Relaxed crystal structures

SrPd3Zn2 (P6/mmm), relaxed in r2SCAN:
{"group": "P6/mmm", "cell": {"a": 5.665, "c": 3.938}, "sites": [["Sr", "1a", 0, 0, 0], ["Pd", "3g", 0.5, 0, 0.5], ["Zn", "2c", "1/3", "2/3", 0]]}

BaPd3Ga2 (P6/mmm), relaxed in r2SCAN:
{"group": "P6/mmm", "cell": {"a": 5.818, "c": 3.944}, "sites": [["Ba", "1a", 0, 0, 0], ["Pd", "3g", 0.5, 0, 0.5], ["Ga", "2c", "1/3", "2/3", 0]]}

SmPd2Al3 (P6/mmm), relaxed in r2SCAN:
{"group": "P6/mmm", "cell": {"a": 5.409, "c": 4.213}, "sites": [["Sm", "1a", 0, 0, 0], ["Pd", "2c", "1/3", "2/3", 0], ["Al", "3g", 0.5, 0, 0.5]]}

LaPd2Ga3 (P6/mmm), relaxed in r2SCAN:
{"group": "P6/mmm", "cell": {"a": 5.434, "c": 4.301}, "sites": [["La", "1a", 0, 0, 0], ["Pd", "2c", "1/3", "2/3", 0], ["Ga", "3g", 0.5, 0, 0.5]]}

PrPd3Zn2 (P6/mmm), relaxed in r2SCAN:
{"group": "P6/mmm", "cell": {"a": 5.555, "c": 3.994}, "sites": [["Pr", "1a", 0, 0, 0], ["Pd", "3g", 0.5, 0, 0.5], ["Zn", "2c", "1/3", "2/3", 0]]}

SrPd3In2 (P6/mmm), relaxed in r2SCAN:
{"group": "P6/mmm", "cell": {"a": 5.865, "c": 4.257}, "sites": [["Sr", "1a", 0, 0, 0], ["Pd", "3g", 0.5, 0, 0.5], ["In", "2c", "1/3", "2/3", 0]]}

BaPd3Ag2 (P6/mmm), relaxed in r2SCAN:
{"group": "P6/mmm", "cell": {"a": 5.662, "c": 4.419}, "sites": [["Ba", "1a", 0, 0, 0], ["Pd", "3g", 0.5, 0, 0.5], ["Ag", "2c", "1/3", "2/3", 0]]}

BaPd3In2 (P6/mmm), relaxed in r2SCAN:
{"group": "P6/mmm", "cell": {"a": 5.999, "c": 4.239}, "sites": [["Ba", "1a", 0, 0, 0], ["Pd", "3g", 0.5, 0, 0.5], ["In", "2c", "1/3", "2/3", 0]]}
